Relaxed structures: amorphous Co67B16Si12Fe5

A learned potential made each cell by melting and quenching, and DFT then relaxed it at 0 K.

A cell of the glass, with its volume free (B16Co66Fe5Si12), relaxed in r2SCAN:
99
Lattice="9.9768 0 0 0 9.9768 0 0 0 9.9768" pbc="T T T"
Co 5.93 5.608 0.004
B 7.202 7.279 0.043
Co 0.901 6.352 0.113
B 6.198 9.682 0.146
Co 4.125 0.037 0.166
Fe 2.072 3.168 0.494
Co 1.91 0.453 0.584
Fe 5.841 1.738 0.595
Co 4.581 3.824 0.65
Co 2.995 8.011 0.683
B 1.023 8.405 0.783
Co 9.634 1.872 1.103
Co 8.954 7.803 1.148
B 4.715 6.874 1.232
Co 2.92 5.626 1.293
Co 7.802 9.902 1.372
Si 3.691 1.762 1.644
B 6.556 4.143 1.721
B 9.464 5.939 1.735
Co 8.68 4.055 1.821
Co 5.459 9.039 1.933
Co 7.424 6.11 2.037
Si 0.959 4.393 2.295
Co 7.471 2.114 2.357
Co 1.099 7.069 2.434
Co 0.442 9.609 2.442
Co 1.579 1.947 2.519
B 7.235 8.124 2.509
Co 3.106 3.828 2.72
Co 5.11 5.333 2.651
B 5.71 7.222 2.72
Co 5.291 2.933 2.814
Co 3.051 9.778 2.783
Co 3.653 7.403 2.949
B 8.916 0.841 2.97
Si 5.198 0.71 3.555
Co 9.539 2.687 3.688
Fe 9.015 7.859 3.716
Co 7.34 9.757 3.71
Co 7.276 4.147 3.843
Co 9.46 5.367 3.812
Co 2.407 5.659 4.036
Co 6.909 6.514 4.248
Co 3.486 2.166 4.341
B 4.389 4.252 4.283
B 0.732 6.817 4.441
Co 1.617 8.559 4.424
Si 1.537 0.937 4.475
Co 5.472 8.415 4.458
Co 1.477 3.443 4.751
B 3.542 8.025 4.762
Si 7.783 1.875 4.881
Co 9.422 9.956 4.924
Co 5.695 2.835 5.057
Co 4.456 6.206 5.121
Co 3.626 9.88 5.394
Co 6.04 0.476 5.699
Co 8.84 3.892 5.818
Co 1.001 5.508 5.928
Si 8.405 6.155 5.9
Co 7.624 8.435 5.935
Co 6.289 4.863 6.074
B 6.136 6.964 6.085
Co 3.756 3.933 6.248
Co 9.934 1.822 6.257
Fe 0.134 7.752 6.326
Co 2.316 1.866 6.541
B 2.971 5.673 6.48
Co 2.847 7.678 6.566
Si 1.533 9.69 6.591
Si 4.535 1.772 6.74
Si 7.749 0.519 7.044
Co 5.23 8.547 7.034
Co 6.887 2.567 7.134
Co 1.378 3.756 7.497
Co 4.67 6.134 7.649
Co 9.573 9.653 7.64
Co 9.511 5.469 7.822
Co 7.109 6.783 7.904
Co 3.446 9.889 7.891
Si 7.385 4.593 8.05
Si 1.65 6.369 7.977
Co 9.115 2.937 8.103
Co 5.739 0.64 8.349
Co 5.195 3.656 8.323
B 3.544 7.86 8.523
Co 0.998 1.522 8.643
Si 9.352 7.591 8.741
Co 1.567 8.533 8.734
Co 3.023 4.694 8.842
Fe 3.446 2.12 8.901
Co 7.514 8.915 8.87
Co 7.969 1.251 9.265
Co 5.334 7.976 9.488
B 3.995 6.384 9.651
Co 0.105 4.008 9.84
Co 8.408 5.687 9.891
Co 9.708 9.768 9.949
Co 7.353 3.388 9.962

A cell of the glass, with its volume free (B16Co68Fe5Si12), relaxed in r2SCAN:
101
Lattice="10.0544 0 0 0 10.0544 0 0 0 10.0544" pbc="T T T"
Co 8.388 9.54 0.253
Co 9.255 1.873 0.373
Co 7.009 3.422 0.407
Co 8.855 4.772 0.546
Co 8.385 7.022 0.526
Si 3.814 5.793 0.696
Co 0.376 8.351 0.97
Co 0.98 4.362 1.062
Si 6.56 8.296 1.072
Co 6.977 1.148 1.246
Co 6.115 6.005 1.248
Co 4.763 9.751 1.309
Co 2.116 9.945 1.319
Co 4.894 3.873 1.402
Fe 3.447 1.822 1.692
Co 3.503 7.875 1.917
Co 0.861 2.282 2.004
B 8.729 8.347 2.079
B 6.363 2.782 2.254
Co 8.617 2.995 2.326
Si 2.857 4.01 2.41
Co 2.053 6.136 2.38
Co 9.841 6.507 2.428
Co 9.554 0.328 2.477
B 8.602 5.064 2.785
Co 7.289 9.568 2.933
Si 5.301 1.072 2.984
Co 4.587 5.71 3.043
Co 7.511 6.919 3.02
B 1.485 0.673 3.118
Co 6.738 4.475 3.149
Co 1.369 8.503 3.12
Co 5.389 8.051 3.364
Co 3.356 9.897 3.408
Co 0.443 4.383 3.564
Co 2.238 2.403 3.884
Co 4.702 3.14 3.864
Co 7.106 2.025 4.004
Co 9.299 8.373 4.124
Co 3.318 7.324 4.205
Co 9.828 2.112 4.392
Co 2.844 4.886 4.548
Co 1.068 6.63 4.555
Si 8.386 3.854 4.656
Co 0.808 0.024 4.918
Co 5.769 10.041 4.858
Co 6.03 5.974 5.003
Si 7.164 8.188 5.012
Co 8.341 0.244 5.141
B 6.318 3.687 5.073
Fe 8.8 6.177 5.095
B 4.059 9.127 5.078
B 1.388 3.718 5.198
Co 3.466 1.045 5.387
B 3.292 3.064 5.538
B 0.387 8.084 5.824
Co 2.301 8.566 5.882
Co 5.148 7.898 6.005
Co 5.575 1.999 6.077
B 9.721 1.257 6.236
Co 1.491 2.049 6.242
Co 4.75 4.289 6.166
Si 3.471 6.248 6.316
Co 7.932 2.265 6.455
Co 9.847 3.982 6.45
Co 7.262 4.705 6.665
Co 8.715 8.097 6.695
Fe 0.92 6.127 6.837
B 7.191 6.732 6.782
Co 2.363 4.25 6.957
Co 6.813 9.812 7.005
Co 4.467 10.01 7.118
Si 2.063 0.301 7.513
Co 3.694 2.287 7.696
Co 5.389 6.166 7.696
Co 3.371 8.077 7.823
B 5.607 1.393 8.004
Co 0.88 8.126 7.999
B 5.368 8.33 7.954
Si 8.837 9.983 7.988
Co 9.947 1.913 8.08
B 1.717 2.765 8.068
B 4.088 4.558 8.054
Co 8.946 6.08 8.123
Co 5.829 3.551 8.307
Si 8.46 3.646 8.448
Co 7.159 7.806 8.624
Co 2.741 6.012 8.692
Co 0.676 4.279 8.796
Co 7.441 1.566 8.868
B 9.197 8.055 9.025
Si 6.919 5.526 9.232
Co 5.978 9.84 9.304
Co 3.478 0.145 9.356
Co 0.646 9.976 9.401
Co 3.21 3.772 9.67
Fe 0.619 6.39 9.841
Co 4.758 7.661 9.793
Fe 1.792 1.88 9.891
Co 5.013 1.958 9.944
Si 2.445 8.114 9.912

A cell of the glass, with its volume free (B16Co66Fe5Si12), relaxed in r2SCAN:
99
Lattice="9.9955 0 0 0 9.9955 0 0 0 9.9955" pbc="T T T"
Si 3.825 8.849 0.008
B 3.161 3.436 0.144
Co 2.16 7.33 0.245
Co 6.5 4.984 0.428
Co 1.554 4.679 0.457
Co 5.018 3.04 0.555
Co 3.98 5.599 0.672
Co 7.608 2.92 0.775
Co 9.869 2.763 0.897
B 6.035 1.309 1.071
Co 7.828 6.743 1.123
Co 2.243 2.003 1.197
Co 8.052 0.672 1.433
B 9.792 9.479 1.47
Co 0.051 7.469 1.598
Co 4.179 0.469 1.655
Co 9.456 5.065 1.693
Fe 1.875 9.193 1.738
Co 6.358 8.801 1.841
B 5.495 4.298 2.042
Co 3.956 7.816 1.954
B 8.386 8.705 2.133
Co 3.42 4.017 2.278
Fe 5.742 6.427 2.332
Co 2.068 6.18 2.392
Co 0.458 1.031 2.646
Co 6.282 2.516 2.651
Co 1.04 3.796 2.833
Co 7.428 4.795 2.771
B 2.499 0.878 2.868
Co 8.665 2.396 3.225
Si 5.623 0.492 3.399
Co 7.909 7.294 3.438
Co 0.028 6.123 3.618
Co 0.055 8.743 3.559
Co 3.855 1.99 3.652
Co 7.915 9.964 3.803
B 9.139 4.258 3.946
Co 3.864 6.222 3.889
Si 3.307 8.623 3.923
Co 5.308 4.117 4.111
Co 5.655 8.309 4.071
B 7.376 3.606 4.292
Co 2.781 4.227 4.488
Co 1.879 0.267 4.638
Co 0.978 2.438 4.704
B 9.765 0.643 4.766
Si 5.991 6.201 4.822
Co 1.63 7.301 4.95
Co 6.498 1.952 5.093
Co 8.15 5.603 5.208
B 9.474 7.216 5.173
Co 4.484 0.065 5.441
Co 0.563 4.761 5.442
B 6.552 9.902 5.386
Co 7.728 8.217 5.605
Co 8.773 2.982 5.651
Si 4.352 2.581 5.761
Co 4.093 7.473 5.9
Co 0.133 8.939 5.927
B 5.768 8.56 6.221
Co 8.288 0.597 6.262
Si 6.483 4.032 6.293
Co 4.437 5.002 6.366
Si 2.349 5.828 6.536
Si 2.475 9 6.46
Co 2.373 3.394 6.625
B 0.437 3.183 6.755
Co 0.769 1.179 6.857
Co 6.293 6.645 7.009
Co 3.088 1.107 7.131
B 7.543 2.268 7.065
Co 5.903 1.036 7.321
Co 8.401 4.783 7.323
Co 8.999 7.088 7.272
Co 1.231 7.549 7.74
Co 4.558 9.056 7.806
Co 7.102 8.802 7.879
Co 4.475 2.89 8.039
Co 0.67 4.806 7.976
Si 9.436 9.474 7.986
Co 9.215 2.629 8.224
Co 3.747 6.918 8.289
Co 3.088 4.554 8.543
Si 5.287 5.175 8.55
Co 6.759 3.309 8.57
Fe 1.613 2.533 8.832
B 1.969 6.06 8.827
Fe 1.903 9.653 8.791
Co 7.779 0.991 8.932
Si 7.546 6.448 8.869
B 5.79 1.717 9.286
Co 3.762 1.126 9.39
Si 0.01 6.568 9.536
Co 8.813 4.578 9.583
Co 5.665 7.359 9.752
Co 5.919 9.799 9.768
Co 0.171 0.714 9.905
Fe 8.279 8.718 9.95

A cell of the glass, with its volume free (B16Co68Fe5Si12), relaxed in r2SCAN:
101
Lattice="10.0482 0 0 0 10.0482 0 0 0 10.0482" pbc="T T T"
B 0.096 4.488 0.029
B 1.89 2.313 0.139
Co 0.513 6.484 0.078
Co 9.997 0.814 0.286
Co 7.41 1.011 0.326
Co 5.461 6.441 0.381
Co 3.901 2.64 0.523
Si 3.754 8.683 0.541
Co 6.176 8.791 0.682
Co 1.21 8.7 0.784
Co 6.149 3.757 0.872
Co 8.651 9.096 1.042
Co 2.558 0.66 1.091
Co 8.454 4.939 1.077
Si 5.141 0.838 1.17
Co 0.069 2.881 1.229
Si 3.986 4.779 1.346
Co 2.648 6.699 1.309
B 7.975 2.879 1.393
Co 0.829 5.001 2.033
Si 7.24 7.247 2.048
Co 8.772 1.108 2.294
Co 2.256 2.961 2.253
Co 9.606 7.12 2.28
B 7.08 4.025 2.595
Co 4.754 7.7 2.568
Co 0.55 9.817 2.586
Co 6.625 1.98 2.651
Co 2.788 8.927 2.686
Co 5.607 5.497 2.898
B 2.183 0.99 3.016
Co 4.768 3.273 3.025
Co 6.303 9.637 3.031
Co 4.148 0.871 3.211
Co 8.98 3.488 3.222
B 1.461 6.534 3.185
Co 3.037 5.241 3.503
Co 7.933 5.619 3.523
Co 8.496 9.007 3.496
Co 0.53 1.748 3.772
B 9.91 5.647 3.795
Co 0.653 8.182 4.145
Co 6.538 7.547 4.225
Co 0.994 3.909 4.274
Si 7.998 1.187 4.45
Fe 2.972 2.489 4.512
Co 2.829 7.567 4.501
Fe 7.008 3.444 4.706
Co 4.654 9.049 4.849
Co 2.199 10.034 4.798
Co 5.703 1.468 4.896
Co 4.615 6.325 5.056
Co 8.849 7.217 5.093
Co 4.767 4.023 5.308
B 2.645 4.557 5.337
Co 1.232 6.028 5.284
Co 9.816 0.048 5.425
B 3.916 0.797 5.523
Si 6.754 5.654 5.572
Co 7.195 9.448 5.615
Co 9.405 2.534 5.661
Co 8.942 4.83 5.738
Fe 1.499 1.652 6.446
B 2.926 3.21 6.419
Si 5.878 7.846 6.515
Co 1.049 8.068 6.56
Co 1.018 4.029 6.802
B 9.851 6.288 6.756
Fe 3.368 7.351 6.822
Co 7.32 1.66 6.881
Si 8.909 8.723 6.918
Co 4.647 2.286 6.972
Si 5.478 0.165 7.057
Fe 3.057 9.73 7.082
Co 6.908 3.987 7.199
Co 3.334 4.967 7.204
B 0.803 9.862 7.266
B 8.902 3.211 7.447
Co 7.8 6.716 7.377
Co 5.394 6.061 7.708
Co 9.319 1.049 7.902
Co 1.441 6.077 7.958
B 9.659 7.04 8.328
Co 2.762 2.785 8.354
Co 9.217 5.023 8.404
Co 7.309 9.172 8.385
Co 4.834 8.457 8.571
Co 1.657 0.677 8.834
Co 0.432 2.875 8.819
B 6.48 7.367 8.847
Co 2.235 8.193 8.823
Si 5.904 2.313 8.936
Co 9.904 8.881 8.928
Co 4.667 4.239 9.017
Co 4.081 0.786 9.054
Si 6.975 5.153 9.208
Si 3.486 6.311 9.164
B 5.899 0.129 9.296
Co 8.104 3.031 9.346
Co 8.181 7.117 9.875
Co 2.117 4.46 10.008
